Relaxed surfaces of FeSe2 (P21/c)

Miller indices refer to the conventional cell with roughly a = 8.8 Å, b = 5.7 Å, c = 5.8 Å, beta = 103.0°. A slab's termination, or an adsorbate's site, needn't be the most stable one. Unless it was free, the lattice is the bulk crystal's, which may come from another functional.

A (21-2) slab (30 Fe and 60 Se atoms), relaxed in r2SCAN+rVV10 with the first 37 atoms held:
90
Lattice="9.4026 0 0 -2.3029 12.665 0 0 0 27.6487" pbc="T T F"
Fe 4.701 10.425 11.408
Fe 0.208 0.854 11.562
Se 4.131 1.482 11.902
Se 7.357 1.398 12.073
Se 0.003 7.676 12.281
Se 1.149 10.801 12.371
Fe 3.246 3.603 12.461
Se 5.5 4.344 12.547
Se 2.98 9.128 12.511
Fe 5.853 6.699 12.616
Se -0.677 4.269 12.721
Se 6.206 9.053 12.686
Fe -0.944 9.794 12.771
Se 1.154 2.596 12.862
Se 2.3 5.721 12.951
Se 4.348 11.999 13.16
Se -1.828 11.915 13.33
Fe 2.095 12.544 13.67
Fe 7.004 2.972 13.824
Fe 0.208 6.066 13.979
Se 4.131 6.695 14.319
Se 7.357 6.61 14.489
Se 2.306 0.224 14.698
Se 3.452 3.349 14.787
Se 5.282 1.676 14.927
Fe 3.246 8.816 14.877
Se 5.5 9.557 14.963
Fe 5.853 11.911 15.032
Se 8.509 1.6 15.102
Se -0.677 9.482 15.137
Fe 1.359 2.342 15.187
Se 1.154 7.809 15.278
Se 2.3 10.934 15.367
Se 6.651 4.547 15.576
Se 0.475 4.462 15.746
Fe 4.398 5.091 16.086
Fe 7.004 8.185 16.241
Se 1.701 3.705 7.147
Se 2.998 5.702 7.421
Se 8.01 4.73 7.837
Se 6.27 6.402 7.945
Fe 0.65 5.666 7.99
Se -0.106 7.816 8.147
Se 4.489 2.298 8.447
Fe 2.19 2.267 8.9
Fe 4.603 5.025 9.061
Fe 7.278 8.149 9.225
Se 1.716 8.916 9.47
Se 5.109 8.894 9.639
Se 0.059 2.414 9.784
Se 3.161 11.833 10.037
Se 1.14 5.627 10.099
Se 2.949 3.936 10.212
Fe 0.942 11.026 10.161
Fe 5.775 1.5 10.315
Se 6.248 3.832 10.29
Fe 8.515 4.586 10.268
Se -1.214 10.063 10.338
Se 6.379 11.727 10.284
Se 2.301 0.483 10.474
Se 4.291 6.81 10.641
Se 7.558 6.684 10.913
Fe 2.067 7.345 11.265
Fe 0.221 11.307 16.44
Se 4.164 11.922 16.741
Se -2.006 11.928 16.788
Se 2.351 5.459 17.154
Fe 5.578 1.373 17.338
Se 5.318 6.837 17.349
Se 3.507 8.53 17.284
Se 7.847 2.118 17.406
Fe 8.27 4.479 17.365
Se 1.685 2.032 17.473
Fe 1.343 7.568 17.499
Se 3.552 0.408 17.588
Se -0.887 6.822 17.601
Se 4.783 3.612 17.947
Se 6.509 9.443 18.168
Se 0.606 9.727 18.174
Fe 4.42 10.422 18.427
Fe 0.089 0.7 18.513
Fe -1.273 10.924 18.569
Fe 2.369 3.689 18.794
Se 0.185 4.126 19.228
Se 2.469 10.82 19.577
Fe 3.968 0.315 19.74
Se 5.499 12.121 19.693
Se 6.09 1.207 19.797
Se -0.611 12.442 20.1
Se 3.289 2.451 20.339

A (311) slab (30 Fe and 60 Se atoms), relaxed in r2SCAN+rVV10 with the first 34 atoms held:
90
Lattice="8.1659 0 0 2.4886 16.1966 0 0 0 25.0176" pbc="T T F"
Fe 3.365 1 10.561
Fe 7.449 1.001 10.56
Se 5.419 2.18 10.634
Se 6.959 5.132 10.597
Se 3.834 15.966 10.556
Se 4.914 12.569 10.92
Se 6.914 15.109 11.096
Fe 3.896 10.476 11.421
Fe 7.979 10.476 11.421
Se 9.044 5.842 11.746
Se 2.878 8.382 11.922
Se 8.05 2.575 12.208
Se 8.999 15.819 12.245
Fe 1.939 3.755 12.281
Fe 6.02 3.754 12.282
Se 3.958 4.985 12.286
Se 5.965 7.531 12.458
Se 5.95 9.966 12.56
Se 7.957 12.511 12.732
Fe 5.895 13.743 12.735
Fe 9.977 13.741 12.736
Se 2.917 1.677 12.773
Se 3.866 14.922 12.81
Se 9.038 9.115 13.096
Se 2.872 11.654 13.271
Fe 3.937 7.021 13.597
Fe 8.02 7.021 13.597
Se 5.002 2.387 13.922
Se 7.002 4.927 14.097
Se 4.956 12.364 14.42
Se 6.496 15.316 14.383
Fe 1.978 0.299 14.458
Fe 6.062 0.3 14.457
Se 8.082 1.53 14.461
Se 2.916 14.413 7.265
Se 8.994 12.851 7.388
Se 7.948 9.589 7.801
Se 3.957 11.777 7.814
Se 6.292 6.511 7.878
Fe 1.849 10.774 8.048
Se 5.97 14.419 8.035
Fe 5.969 10.724 8.136
Se 2.972 0.577 8.161
Se 5.292 3.433 8.349
Se 1.323 5.615 8.271
Se 2.835 8.641 8.329
Fe 0.565 0.136 8.403
Fe 7.345 4.606 8.455
Fe 3.296 4.489 8.63
Se 8.884 16.077 8.698
Se 8.336 2.437 8.932
Fe 3.887 13.921 9.249
Fe 7.977 13.95 9.239
Se 4.893 9.288 9.542
Se 6.956 11.846 9.796
Se 8.019 8.456 10.048
Se 2.384 3.081 10.095
Se 3.899 6.084 10.062
Fe 1.91 7.241 10.071
Fe 5.983 7.182 10.067
Se 1.861 11.001 10.292
Se 10.006 13.439 10.388
Se 1.891 4.098 14.596
Se 1.878 6.511 14.731
Se 9.537 14.36 14.925
Se 3.877 9.014 14.984
Fe 1.857 10.34 15.013
Fe 5.883 10.291 14.969
Se 7.954 11.358 14.951
Se 4.969 5.657 15.205
Se 7.009 8.19 15.501
Fe 8.016 3.546 15.775
Fe 3.99 3.589 15.75
Se 2.842 1.61 16.221
Fe 8.874 12.757 16.342
Se 3.693 15.102 16.32
Fe 4.83 13.132 16.537
Fe 6.02 15.565 16.517
Se 9.06 8.847 16.739
Se 5.778 0.49 16.782
Fe 5.947 6.733 16.887
Se 2.776 11.786 16.854
Se 5.908 2.97 16.993
Fe 1.875 6.681 16.977
Se 7.933 5.607 17.214
Se 5.367 10.907 17.151
Se 3.941 7.809 17.251
Se 7.002 13.665 17.319
Se 1.034 2.802 17.532
Se 2.894 4.636 17.626

A (311) slab (30 Fe and 60 Se atoms), relaxed in r2SCAN+rVV10 with the first 34 atoms held:
90
Lattice="8.1659 0 0 2.4886 16.1966 0 0 0 25.0176" pbc="T T F"
Fe 3.365 1 10.561
Fe 7.449 1.001 10.56
Se 5.419 2.18 10.634
Se 6.959 5.132 10.597
Se 3.834 15.966 10.556
Se 4.914 12.569 10.92
Se 6.914 15.109 11.096
Fe 3.896 10.476 11.421
Fe 7.979 10.476 11.421
Se 9.044 5.842 11.746
Se 2.878 8.382 11.922
Se 8.05 2.575 12.208
Se 8.999 15.819 12.245
Fe 1.939 3.755 12.281
Fe 6.02 3.754 12.282
Se 3.958 4.985 12.286
Se 5.965 7.531 12.458
Se 5.95 9.966 12.56
Se 7.957 12.511 12.732
Fe 5.895 13.743 12.735
Fe 9.977 13.741 12.736
Se 2.917 1.677 12.773
Se 3.866 14.922 12.81
Se 9.038 9.115 13.096
Se 2.872 11.654 13.271
Fe 3.937 7.021 13.597
Fe 8.02 7.021 13.597
Se 5.002 2.387 13.922
Se 7.002 4.927 14.097
Se 4.956 12.364 14.42
Se 6.496 15.316 14.383
Fe 1.978 0.299 14.458
Fe 6.062 0.3 14.457
Se 8.082 1.53 14.461
Se 2.933 14.417 7.232
Se 9.009 12.86 7.383
Se 5.628 6.135 7.746
Se 7.95 9.593 7.766
Se 3.964 11.773 7.837
Se 5.968 14.407 8.039
Fe 5.965 10.707 8.143
Fe 1.857 10.767 8.055
Se 2.984 0.563 8.157
Se 1.255 5.643 8.291
Se 2.827 8.637 8.318
Fe 0.563 0.124 8.411
Se 5.332 3.363 8.396
Fe 7.344 4.575 8.497
Fe 3.488 4.711 8.56
Se 8.901 16.065 8.7
Se 8.366 2.455 8.932
Fe 3.889 13.914 9.242
Fe 7.978 13.94 9.235
Se 4.893 9.272 9.54
Se 6.955 11.839 9.793
Se 2.427 3.124 10.021
Se 7.988 8.415 9.988
Se 3.919 6.134 10.146
Fe 5.957 7.147 10.083
Fe 1.89 7.192 10.05
Se 1.86 10.994 10.293
Se 10.007 13.435 10.386
Se 1.89 4.095 14.591
Se 1.878 6.51 14.73
Se 9.535 14.36 14.925
Se 3.878 9.016 14.983
Fe 1.857 10.338 15.013
Fe 5.883 10.289 14.967
Se 7.952 11.358 14.952
Se 4.969 5.656 15.206
Se 7.01 8.19 15.5
Fe 8.015 3.546 15.776
Fe 3.991 3.589 15.753
Se 2.843 1.607 16.225
Fe 8.872 12.758 16.339
Se 3.697 15.101 16.323
Fe 4.829 13.129 16.538
Fe 6.02 15.562 16.519
Se 9.061 8.847 16.738
Se 5.779 0.489 16.782
Fe 5.948 6.734 16.888
Se 2.772 11.79 16.855
Se 5.908 2.97 16.993
Fe 1.874 6.681 16.977
Se 7.934 5.608 17.206
Se 3.94 7.81 17.249
Se 5.374 10.902 17.152
Se 7 13.661 17.32
Se 1.035 2.799 17.531
Se 2.89 4.636 17.623

A (11-1) slab (18 Fe and 36 Se atoms), relaxed in r2SCAN+rVV10:
54
Lattice="8.1659 0 0 2.6517 9.021 0 0 0 26.5276" pbc="T T F"
Se 5.446 2.453 7.26
Se 8.333 4.594 7.792
Se 6.469 9.002 8.198
Fe 7.34 2.627 8.343
Fe 3.504 2.33 8.408
Se 3.449 4.73 8.528
Se 4.462 7.72 8.667
Se 6.912 0.348 9.186
Se 1.351 1.955 9.308
Fe 9.569 5.553 9.432
Fe 5.416 5.661 9.503
Se 6.421 3.646 10.116
Se 7.513 6.671 10.12
Fe 4.843 0.018 10.413
Fe 3.403 9.01 10.408
Se 4.38 2.281 10.456
Se 1.395 3.863 10.985
Se 2.417 6.955 11.109
Se 4.415 5.627 11.547
Se 5.466 8.68 11.613
Se 7.984 1.251 12.199
Fe 3.437 3.562 12.186
Fe 7.546 3.568 12.175
Se 7.532 5.935 12.471
Se 8.556 8.988 12.578
Se 2.84 1.55 13.228
Se 5.489 3.202 13.299
Fe 5.49 6.887 13.264
Fe 9.573 6.887 13.264
Se 2.425 4.786 13.949
Se 3.449 7.839 14.056
Fe 4.892 1.19 14.341
Se 8.511 3.501 14.329
Fe 0.783 1.185 14.353
Se 5.515 5.094 14.915
Se 6.566 8.147 14.981
Se 8.563 6.819 15.419
Se 6.934 0.89 15.542
Se 3.949 2.472 16.071
Fe 3.486 4.735 16.115
Fe 7.578 4.764 16.119
Se 1.908 1.107 16.412
Se 3.467 7.102 16.407
Fe 5.565 8.113 17.024
Fe 9.578 8.221 17.095
Se 6.978 2.797 17.22
Se 1.417 4.404 17.342
Se 6.518 6.054 17.861
Se 4.88 0.023 18
Fe 4.825 2.423 18.12
Fe 0.989 2.126 18.185
Se 4.512 4.772 18.329
Se 8.161 0.159 18.736
Se 2.883 2.3 19.268

A (12-1) slab (30 Fe and 60 Se atoms), relaxed in r2SCAN+rVV10 with the first 29 atoms held:
90
Lattice="9.4026 0 0 -4.6058 12.1033 0 0 0 26.5137" pbc="T T F"
Se 2.751 9.931 11.045
Se 6.206 0.863 11.064
Fe -0.208 7.757 11.415
Fe 8.459 1.406 11.576
Se -0.003 5.451 11.809
Se 1.149 2.452 11.859
Fe 3.55 6.435 12.127
Se -2.3 7.418 12.444
Se -3.452 10.417 12.395
Fe -1.359 11.464 12.677
Fe 7.308 5.112 12.839
Se 4.348 2.939 13.208
Se 0.894 12.006 13.189
Se 7.574 2.769 13.294
Se 4.12 11.842 13.284
Fe 2.398 10.142 13.391
Se 1.828 5.412 13.488
Se 0.677 8.443 13.498
Se 5.054 5.243 13.573
Se 3.903 8.279 13.592
Fe 2.095 3.069 13.943
Fe -3.246 8.821 14.105
Se 2.3 0.763 14.338
Se -1.154 9.867 14.387
Fe 5.853 1.747 14.655
Se -1.149 5.729 14.923
Se 0.003 2.73 14.972
Fe 0.944 6.776 15.205
Fe 0.208 0.424 15.367
Se 6.061 7.931 7.092
Se 7.187 4.668 7.287
Fe 7.177 2.548 7.973
Fe -1.36 8.576 7.953
Se 0.854 9.235 8.04
Se 7.468 0.213 8.136
Se 4.118 5.903 8.138
Se 4.234 0.197 8.153
Se 4.164 9.189 8.153
Se 1.164 5.54 8.277
Se 1.525 2.411 8.366
Fe 2.497 7.534 8.393
Se 4.957 2.563 8.508
Fe 3.104 4.014 8.704
Fe 6.357 6.2 8.872
Fe 2.13 0.327 9.008
Se -2.327 10.102 9.304
Se -1.02 7.053 9.438
Fe 1.212 11.154 9.542
Se 8.238 3.036 9.898
Se 4.743 12.088 9.853
Fe 0.996 4.01 10.155
Fe 4.995 9.785 10.299
Se 2.061 7.636 10.646
Se 6.425 4.489 10.716
Se 5.305 7.475 10.719
Fe 4.642 2.755 10.843
Se 3.189 4.583 10.804
Se 2.967 1.016 10.984
Se -0.468 10.101 10.961
Se 3.2 7.334 15.723
Se 6.417 7.132 15.787
Se 5.269 10.183 15.834
Se 2.048 10.353 15.756
Fe 4.697 5.454 15.916
Se 4.112 0.719 16.025
Se 2.993 3.736 16.022
Se 7.365 0.552 16.09
Se 6.184 3.597 16.193
Fe -0.2 10.502 16.484
Fe -0.952 4.159 16.68
Se 1.166 5.163 16.863
Se 0.044 8.206 16.923
Fe 3.563 9.159 17.225
Se 1.1 1.102 17.403
Se -2.255 10.156 17.51
Fe 3.187 2.101 17.784
Fe -2.133 7.736 17.787
Se 4.377 5.697 18.24
Fe 6.994 0.769 18.312
Se 5.46 2.515 18.282
Se -0.749 2.438 18.389
Se -1.501 5.695 18.353
Se 1.889 8.02 18.649
Se 5.116 8.001 18.595
Se 0.677 11.224 18.612
Fe 2.178 5.698 18.776
Se 3.907 11.061 18.77
Fe -3.237 11.609 18.908
Se 2.292 3.553 19.404
Se 3.403 0.412 19.553

A (311) slab (30 Fe and 60 Se atoms), relaxed in r2SCAN+rVV10 with the first 30 atoms held:
90
Lattice="8.1659 0 0 2.4886 16.1966 0 0 0 24.6925" pbc="T T F"
Se 4.914 12.569 10.595
Se 6.914 15.109 10.771
Fe 3.896 10.476 11.096
Fe 7.979 10.476 11.096
Se 9.044 5.842 11.421
Se 2.878 8.382 11.597
Se 8.05 2.575 11.883
Se 8.999 15.819 11.92
Fe 1.939 3.755 11.956
Fe 6.02 3.754 11.957
Se 3.958 4.985 11.961
Se 5.965 7.531 12.133
Se 5.95 9.966 12.235
Se 2.917 1.677 12.448
Se 7.957 12.511 12.407
Fe 5.895 13.743 12.41
Fe 9.977 13.741 12.411
Se 3.866 14.922 12.485
Se 9.038 9.115 12.771
Se 2.872 11.654 12.946
Fe 3.937 7.021 13.271
Fe 8.02 7.021 13.271
Se 5.002 2.387 13.597
Se 7.002 4.927 13.772
Fe 1.978 0.299 14.133
Fe 6.062 0.3 14.132
Se 8.082 1.53 14.136
Se 4.956 12.364 14.095
Se 6.496 15.316 14.058
Se 1.923 4.076 14.308
Se 8.998 12.822 7.074
Se 2.615 14.651 7.171
Se 5.595 6.178 7.415
Se 7.94 9.619 7.436
Se 3.952 11.848 7.524
Fe 1.857 10.776 7.727
Se 5.935 14.448 7.737
Fe 5.942 10.723 7.818
Se 3.438 0.627 7.931
Se 1.228 5.672 7.986
Se 2.828 8.648 7.987
Se 5.321 3.428 8.085
Fe 3.462 4.747 8.239
Fe 7.324 4.65 8.249
Se 8.99 15.93 8.302
Se 8.364 2.553 8.553
Fe 3.86 13.898 8.92
Fe 7.921 13.896 8.957
Se 4.883 9.287 9.212
Se 6.94 11.828 9.482
Se 2.374 3.14 9.676
Fe 1.885 7.195 9.718
Se 7.984 8.425 9.657
Se 3.918 6.147 9.828
Fe 5.953 7.158 9.755
Se 1.86 10.98 9.973
Se 10.003 13.406 10.092
Fe 3.373 0.999 10.201
Fe 7.462 1.016 10.153
Se 3.827 15.971 10.156
Se 5.416 2.174 10.263
Se 6.921 5.167 10.343
Se 1.888 6.505 14.406
Se 3.871 9.036 14.633
Fe 1.81 10.286 14.643
Fe 5.908 10.305 14.629
Se 9.552 14.437 14.594
Se 7.971 11.476 14.694
Se 4.961 5.654 14.898
Se 7.016 8.211 15.139
Fe 3.992 3.555 15.476
Fe 8.047 3.572 15.468
Se 3.607 15.042 15.796
Se 3.119 1.347 16.023
Fe 8.523 13.173 16.138
Fe 7.164 15.626 16.142
Fe 0.815 1.135 16.277
Fe 4.454 12.793 16.285
Se 9.06 8.851 16.377
Se 2.309 11.924 16.369
Se 6.446 0.76 16.481
Fe 1.887 6.721 16.65
Fe 5.952 6.779 16.554
Se 5.961 3.153 16.679
Se 7.951 5.703 16.85
Se 5.453 10.833 16.812
Se 3.955 7.88 16.889
Se 6.471 13.747 17.088
Se 2.918 4.619 17.326
Se 0.84 3.033 17.496

A (210) slab (18 Fe and 36 Se atoms), relaxed in r2SCAN+rVV10 with the first 21 atoms held:
54
Lattice="5.8029 0 0 -2.0715 14.3707 0 0 0 24.8274" pbc="T T F"
Se 3.449 11.604 10.52
Fe 2.696 5.478 10.689
Se -0.129 13.723 10.857
Se -0.942 8.523 11.145
Fe 2.664 9.487 11.245
Se 0.548 10.5 11.349
Se 4.886 5.328 11.667
Fe 3.557 13.541 11.858
Se 1.96 7.365 12.015
Se 3.407 2.2 12.285
Fe -0.206 3.181 12.414
Se 1.985 4.162 12.542
Se 1.36 13.367 12.813
Fe -0.237 7.192 12.969
Se 0.505 1.034 13.161
Se 2.772 10.233 13.478
Fe 0.656 11.245 13.582
Se -1.541 12.21 13.682
Se 3.449 7.01 13.971
Fe 2.696 0.884 14.139
Se -0.129 9.129 14.307
Se 5.458 1.908 7.188
Se -1.05 13.185 7.73
Se 2.526 0.739 7.851
Fe 2.683 14.27 8.01
Se -0.569 9.874 8.205
Se 1.935 12.116 8.548
Fe -0.215 3.631 8.572
Se 3.492 6.782 8.839
Fe -0.247 7.873 9.111
Se 2.07 8.72 9.062
Se 3.365 3.605 9.235
Fe -0.246 11.751 9.475
Se 0.541 5.617 9.635
Se 4.817 0.485 10.124
Fe 2.717 1.443 10.127
Se 0.539 2.438 10.295
Se 4.885 3.925 14.532
Fe 2.709 4.91 14.704
Se 0.621 5.904 14.771
Se 4.863 0.746 15.167
Fe 3.673 8.969 15.426
Se 2.04 2.751 15.59
Se 1.411 12.085 15.696
Fe 3.608 12.937 15.741
Se -0.172 13.974 16.02
Fe 0.423 10.14 16.117
Fe -0.176 2.697 16.243
Se 4.205 10.935 16.735
Fe 0.742 6.375 16.938
Se 2.992 5.551 16.962
Se 1.684 8.534 17.027
Se 4.515 7.511 17.136
Se -0.057 4.403 17.65

A (101) slab (18 Fe and 36 Se atoms), relaxed in r2SCAN+rVV10:
54
Lattice="5.7453 0 0 0 11.6829 0 0 0 27.5389" pbc="T T F"
Se 2.727 5.614 6.966
Se 3.241 2.177 7.553
Se 0.693 1.05 8.449
Fe 2.95 7.411 8.363
Se 5.008 10.781 8.354
Fe 2.954 0.185 8.565
Fe 3.06 4.113 8.724
Se 5.084 7.569 9.046
Se 2.171 9.507 9.222
Se 5.135 4.073 9.593
Se 2.109 5.979 9.808
Fe 0.031 9.559 10.265
Se 3.663 1.019 10.537
Fe 0.083 2.015 10.548
Se 2.25 2.999 10.664
Fe 5.744 6.066 10.778
Se 3.663 9.583 11.322
Se 0.77 11.533 11.466
Se 3.616 6.051 11.787
Se 0.78 8.011 11.867
Fe 2.927 11.522 12.437
Se 5.085 2.953 12.653
Fe 2.91 3.938 12.727
Se 0.739 4.931 12.755
Fe 2.916 8.025 12.924
Se 5.058 11.547 13.494
Se 2.205 1.811 13.648
Se 5.078 8.018 13.891
Se 2.186 9.964 14.045
Fe 0.043 1.804 14.615
Se 3.611 4.898 14.784
Fe 0.038 5.891 14.811
Se 2.212 6.876 14.886
Fe 0.055 9.989 15.102
Se 3.653 1.817 15.672
Se 0.744 3.778 15.752
Se 3.643 9.978 16.073
Se 0.79 0.245 16.217
Fe 2.872 3.762 16.761
Se 5.123 6.829 16.875
Fe 2.956 7.813 16.991
Se 0.791 8.81 17.002
Fe 2.903 0.27 17.274
Se 4.982 3.849 17.731
Se 2.263 5.756 17.946
Se 5.044 0.321 18.317
Se 2.211 2.259 18.493
Fe 0.187 5.716 18.815
Fe 0.082 9.643 18.973
Se 3.566 8.779 19.089
Fe 0.078 2.418 19.176
Se 2.136 10.731 19.185
Se 0.368 7.652 19.986
Se 5.6 4.215 20.573

A (13-1) slab (36 Fe and 72 Se atoms), relaxed in r2SCAN+rVV10:
108
Lattice="9.4026 0 0 2.4939 16.9806 0 0 0 25.657" pbc="T T F"
Se 6.978 16.728 7.223
Se 5.999 7.443 7.297
Se 1.562 2.054 7.733
Se 4.707 14.535 7.842
Fe 2.324 0.003 7.994
Se 10.145 5.271 8.136
Fe 8.026 8.227 8.083
Se 3.99 5.139 8.236
Se 10.272 8.767 8.304
Se 4.096 8.584 8.405
Fe 2.392 6.906 8.466
Fe 8.303 15.467 8.527
Se 2.464 16.386 8.618
Se 9.099 11.806 8.842
Fe 6.149 5.646 8.938
Se 2.897 11.729 8.891
Fe 2.768 14.082 8.95
Se 8.231 2.41 9.051
Se 8.299 6.427 9.347
Se 9.864 14.03 9.546
Se 6.633 14.208 9.484
Fe 0.938 3.324 9.596
Se 7.07 9.49 9.684
Fe 6.973 11.866 9.692
Se 6.206 0.117 10.065
Se 2.996 0.25 10.082
Se 3.206 3.795 10.147
Fe 10.641 10.436 10.076
Fe 4.651 1.909 10.225
Se 6.42 3.628 10.203
Se 4.779 11.371 10.48
Fe 8.448 0.559 10.585
Fe 4.996 9.012 10.609
Se 2.043 6.809 10.698
Se 5.278 6.656 10.757
Se 3.671 14.341 10.985
Se 1.117 1.532 11.083
Se 8.937 9.209 11.337
Se 2.746 9.049 11.357
Fe 5.75 15.312 11.421
Se 9.415 4.473 11.476
Fe 9.21 6.811 11.467
Se 10.998 12.024 11.839
Se 7.787 12.208 11.796
Fe 3.559 5.419 11.921
Fe 9.504 13.901 11.931
Se 11.216 15.627 12.035
Se 8.008 15.772 12.026
Fe 7.314 3.999 12.43
Se 7.109 6.35 12.405
Fe 3.845 12.504 12.425
Se 7.567 1.633 12.522
Se 4.336 1.799 12.504
Se 5.946 9.343 12.774
Se 5.951 13.469 12.883
Se 1.836 4.198 13.135
Fe 2.089 1.833 13.227
Se 5.067 4.032 13.153
Fe 8.051 10.308 13.232
Se 4.788 16.463 13.252
Se 3.889 7.041 13.631
Se 10.083 7.185 13.622
Fe 5.843 0.412 13.736
Fe 2.393 8.912 13.726
Se 10.301 10.788 13.818
Se 4.109 10.604 13.86
Se 9.39 1.359 14.181
Fe 6.147 7.5 14.236
Fe 2.686 16.001 14.19
Se 2.959 13.603 14.32
Se 9.151 13.763 14.3
Se 8.285 4.3 14.574
Se 8.225 8.471 14.672
Se 6.619 16.157 14.9
Fe 6.901 13.8 15.048
Se 9.854 16.004 14.959
Fe 0.955 5.273 15.072
Se 7.118 11.442 15.177
Fe 4.751 3.922 15.432
Se 6.197 2.037 15.51
Se 2.983 2.204 15.454
Se 6.406 5.582 15.575
Se 3.197 5.715 15.592
Fe 10.659 12.377 15.581
Fe 4.923 10.946 15.965
Se 4.826 13.322 15.973
Fe 8.465 2.507 16.061
Se 2.032 8.783 16.111
Se 5.263 8.604 16.173
Se 3.598 16.385 16.31
Se 1.172 3.422 16.606
Fe 3.253 0.186 16.719
Fe 9.128 8.73 16.707
Se 2.798 11.006 16.815
Se 9 11.083 16.766
Se 9.432 6.426 17.039
Fe 3.593 7.345 17.13
Fe 9.504 15.906 17.191
Se 7.8 14.228 17.252
Se 5.413 0.692 17.421
Se 11.027 14.045 17.353
Se 8.66 0.561 17.521
Fe 3.87 14.585 17.574
Fe 7.079 5.828 17.663
Se 7.19 8.277 17.815
Se 7.84 3.778 17.924
Se 4.918 6.085 18.434
Se 5.898 15.369 18.36

A (20-1) slab (36 Fe and 72 Se atoms), relaxed in r2SCAN+rVV10:
108
Lattice="5.7453 0 0 0 25.7207 0 0 0 25.8229" pbc="T T F"
Se 4.889 1.139 7.242
Se 0.7 3.126 7.292
Se 4.88 13.896 7.33
Se 0.892 15.849 7.29
Fe 2.794 2.123 7.498
Se 4.343 21.99 7.536
Se 4.298 9.107 7.716
Fe 2.915 14.909 7.777
Se 0.484 10.522 7.866
Se 0.583 23.687 7.865
Fe 2.541 22.804 8.519
Se 3.779 16.662 8.661
Fe 0.177 17.44 8.825
Se 2.211 18.519 8.806
Se 3.579 3.653 8.935
Fe 0.024 4.551 8.994
Se 2.08 5.602 8.968
Fe 5.665 12.494 9.13
Se 2.044 13.431 9.09
Se 2.011 0.91 9.201
Fe 0.196 21.589 9.198
Fe 5.654 25.582 9.175
Fe 0.057 8.54 9.29
Se 3.575 11.511 9.276
Se 3.549 24.624 9.311
Se 5.118 19.468 9.878
Se 4.991 6.52 10.053
Se 2.178 8.484 10.071
Se 2.238 21.321 10.07
Fe 2.87 15.192 10.52
Se 4.988 14.156 10.655
Se 0.744 16.204 10.652
Se 4.933 1.393 10.828
Fe 2.803 2.434 10.842
Se 0.654 3.414 10.882
Fe 2.961 19.317 10.939
Fe 2.84 6.44 11.095
Se 0.748 11.459 11.097
Fe 2.893 23.389 11.131
Se 0.728 24.445 11.12
Fe 2.9 10.418 11.172
Se 5.071 22.404 11.167
Se 5.048 9.447 11.253
Se 3.616 17.188 11.776
Se 0.757 19.222 11.908
Se 3.53 4.371 12.045
Se 0.679 6.368 12.083
Fe 0.016 13.103 12.603
Se 2.174 14.056 12.589
Fe 5.709 0.245 12.727
Se 3.633 12.052 12.689
Se 2.1 1.224 12.764
Fe 0.041 17.117 12.786
Se 3.605 24.912 12.77
Fe 5.704 4.302 13.036
Se 2.113 9.366 13.134
Se 3.645 20.195 13.059
Fe 0.037 21.174 13.096
Se 2.141 22.227 13.053
Se 3.571 7.363 13.234
Fe 5.73 8.315 13.22
Se 5.066 15.051 13.74
Se 2.215 17.048 13.778
Se 4.988 2.197 13.915
Se 2.129 4.23 14.047
Se 0.697 11.971 14.57
Se 4.997 9.96 14.726
Fe 2.845 11.001 14.651
Fe 2.905 14.979 14.728
Se 5.017 22.694 14.703
Fe 2.853 23.75 14.692
Se 0.674 24.736 14.656
Fe 2.784 2.102 14.883
Se 5.091 18.005 14.941
Fe 2.942 18.985 14.981
Se 0.812 20.026 14.995
Se 5.001 5.215 15.171
Se 0.757 7.263 15.168
Fe 2.875 6.227 15.303
Se 3.507 0.098 15.753
Se 3.567 12.935 15.752
Se 0.755 14.899 15.77
Se 0.627 1.951 15.945
Se 2.17 9.907 16.547
Fe 5.688 12.879 16.532
Se 2.196 22.515 16.512
Se 3.734 20.509 16.622
Fe 0.091 21.557 16.648
Fe 5.55 25.55 16.625
Se 3.701 7.988 16.733
Fe 0.08 8.925 16.693
Fe 5.721 16.868 16.829
Se 3.666 15.816 16.855
Se 2.166 17.766 16.887
Se 3.535 2.9 17.017
Fe 5.568 3.978 16.998
Se 1.966 4.756 17.162
Fe 3.204 24.335 17.304
Fe 2.83 6.509 18.045
Se 5.262 10.896 17.956
Se 5.163 23.453 17.958
Se 1.447 12.312 18.107
Fe 2.951 19.296 18.325
Se 1.402 25.15 18.287
Se 4.853 5.57 18.533
Se 0.865 7.523 18.493
Se 5.046 18.293 18.531
Se 0.856 20.28 18.581
